Relaxed point defects in Pt5HfAl (P4/mmm)

Each is one defect in a periodic cell, named by the atoms that it adds and removes. Nearby atoms may have rearranged, and its site needn't be the most stable one. Unless it was free, the lattice is the bulk crystal's, which may come from another functional.

One Hf vacancy (Al8Hf7Pt40), relaxed in r2SCAN:
55
Lattice="0 -7.9912 7.0731 -7.9912 0 7.0731 -15.9824 -15.9824 14.1461" pbc="T T T"
Pt -1.999 -4.001 5.059
Pt -4.001 -1.999 5.059
Hf -5.993 -5.993 7.073
Pt -7.986 -9.988 9.087
Pt -4.001 -9.988 9.087
Pt -9.988 -7.986 9.087
Pt -5.993 -7.988 9.077
Pt -7.988 -5.993 9.077
Pt -9.988 -4.001 9.087
Al -12.001 -12.001 10.626
Al -7.977 -7.977 10.626
Pt -9.988 -11.992 12.132
Pt -5.993 -11.99 12.142
Pt -11.992 -9.988 12.132
Pt -7.986 -9.99 12.132
Pt -9.99 -7.986 12.132
Pt -11.99 -5.993 12.142
Pt -5.993 -7.954 12.172
Pt -7.954 -5.993 12.172
Pt -15.972 -15.972 14.146
Pt -11.997 -15.972 14.146
Hf -10.013 -13.985 14.146
Pt -15.972 -11.997 14.146
Pt -11.997 -11.997 14.146
Pt -7.995 -11.983 14.146
Hf -13.985 -10.013 14.146
Hf -9.989 -9.989 14.146
Pt -11.983 -7.995 14.146
Pt -13.985 -15.945 16.121
Pt -15.945 -13.985 16.121
Pt -12.024 -13.985 16.121
Pt -13.985 -12.024 16.121
Pt -15.977 -17.981 16.16
Pt -11.992 -17.981 16.16
Pt -17.981 -15.977 16.16
Pt -17.981 -11.992 16.16
Al -15.968 -19.992 17.699
Al -19.992 -15.968 17.699
Al -15.968 -15.968 17.666
Al -12.001 -15.968 17.666
Al -15.968 -12.001 17.666
Al -12.001 -12.001 17.666
Pt -13.985 -20.015 19.245
Pt -15.977 -17.979 19.205
Pt -17.979 -15.977 19.205
Pt -13.985 -15.979 19.215
Pt -20.015 -13.985 19.245
Pt -15.979 -13.985 19.215
Hf -17.956 -21.976 21.219
Pt -19.974 -19.974 21.219
Hf -21.976 -17.956 21.219
Hf -17.98 -17.98 21.219
Pt -15.986 -15.986 21.219
Pt -19.981 -21.976 23.223
Pt -21.976 -19.981 23.223

One Pt vacancy (Al8Hf8Pt39), relaxed in r2SCAN:
55
Lattice="0 -7.9912 7.0731 -7.9912 0 7.0731 -15.9824 -15.9824 14.1461" pbc="T T T"
Al -3.996 -3.996 3.537
Al 0 -3.996 3.537
Al -3.996 0 3.537
Pt -1.995 -4.004 5.068
Pt -4.004 -1.995 5.068
Pt -7.991 -7.991 7.073
Pt -3.977 -7.991 7.073
Hf -5.989 -5.989 7.073
Hf -1.967 -6.024 7.073
Pt -7.991 -3.977 7.073
Pt -3.996 -3.996 7.073
Hf -6.024 -1.967 7.073
Pt -7.991 -9.99 9.069
Pt -3.987 -9.986 9.078
Pt -9.99 -7.991 9.069
Pt -5.993 -7.991 9.069
Pt -7.991 -5.993 9.069
Pt -9.986 -3.987 9.078
Al -11.987 -11.987 10.61
Al -7.991 -11.987 10.61
Al -11.987 -7.991 10.61
Al -7.991 -7.991 10.61
Pt -9.986 -11.978 12.141
Pt -5.996 -11.978 12.141
Pt -11.978 -9.986 12.141
Pt -11.978 -5.996 12.141
Pt -7.991 -9.966 12.164
Pt -9.966 -7.991 12.164
Pt -6.016 -7.991 12.164
Pt -7.991 -6.016 12.164
Pt -12.005 -15.982 14.146
Hf -14.015 -14.015 14.146
Hf -9.994 -13.98 14.146
Pt -15.982 -12.005 14.146
Pt -11.987 -11.987 14.146
Hf -13.98 -9.994 14.146
Hf -9.959 -9.959 14.146
Pt -15.982 -17.958 16.128
Pt -17.958 -15.982 16.128
Pt -14.007 -15.982 16.128
Pt -15.982 -14.007 16.128
Pt -11.995 -17.977 16.151
Pt -11.995 -13.988 16.151
Pt -17.977 -11.995 16.151
Pt -13.988 -11.995 16.151
Al -15.982 -15.982 17.683
Pt -13.988 -19.987 19.214
Pt -15.982 -17.981 19.223
Pt -17.981 -15.982 19.223
Pt -13.984 -15.982 19.223
Pt -19.987 -13.988 19.214
Pt -15.982 -13.984 19.223
Hf -17.985 -17.985 21.219
Pt -19.969 -21.979 23.224
Pt -21.979 -19.969 23.224

One Al vacancy (Al7Hf8Pt40), relaxed in r2SCAN:
55
Lattice="0 -7.9912 7.0731 -7.9912 0 7.0731 -15.9824 -15.9824 14.1461" pbc="T T T"
Al -3.996 -3.996 3.537
Pt -1.995 -3.996 5.065
Pt -3.996 -1.995 5.065
Hf -6.003 -6.003 7.04
Pt -3.996 -7.991 7.073
Pt -7.991 -3.996 7.073
Pt -3.996 -3.996 7.073
Pt -7.991 -9.991 9.075
Pt -3.996 -9.986 9.081
Pt -9.991 -7.991 9.075
Pt -5.991 -7.991 9.075
Pt -7.991 -5.991 9.075
Pt -9.986 -3.996 9.081
Al -11.987 -11.987 10.61
Al -7.991 -7.991 10.61
Pt -9.986 -11.986 12.138
Pt -5.996 -11.986 12.138
Pt -11.986 -9.986 12.138
Pt -7.991 -9.991 12.145
Pt -9.991 -7.991 12.145
Pt -5.991 -7.991 12.145
Pt -11.986 -5.996 12.138
Pt -7.991 -5.991 12.145
Pt -11.987 -15.982 14.146
Hf -9.979 -13.994 14.113
Pt -15.982 -11.987 14.146
Pt -11.987 -11.987 14.146
Hf -13.994 -9.979 14.113
Pt -15.982 -15.982 14.16
Hf -13.994 -13.994 14.179
Hf -9.979 -9.979 14.179
Pt -11.986 -17.978 16.154
Pt -15.982 -17.926 16.201
Pt -17.926 -15.982 16.201
Pt -14.039 -15.982 16.201
Pt -15.982 -14.039 16.201
Pt -11.986 -13.987 16.154
Pt -17.978 -11.986 16.154
Pt -13.987 -11.986 16.154
Al -15.982 -19.959 17.683
Al -19.959 -15.982 17.683
Al -12.006 -15.982 17.683
Al -15.982 -12.006 17.683
Pt -13.987 -19.979 19.211
Pt -15.982 -17.926 19.165
Pt -17.926 -15.982 19.165
Pt -14.039 -15.982 19.165
Pt -19.979 -13.987 19.211
Pt -15.982 -14.039 19.165
Hf -17.971 -17.971 21.186
Pt -15.982 -15.982 21.206
Hf -17.971 -21.985 21.252
Hf -21.985 -17.971 21.252
Pt -19.979 -21.978 23.227
Pt -21.978 -19.979 23.227
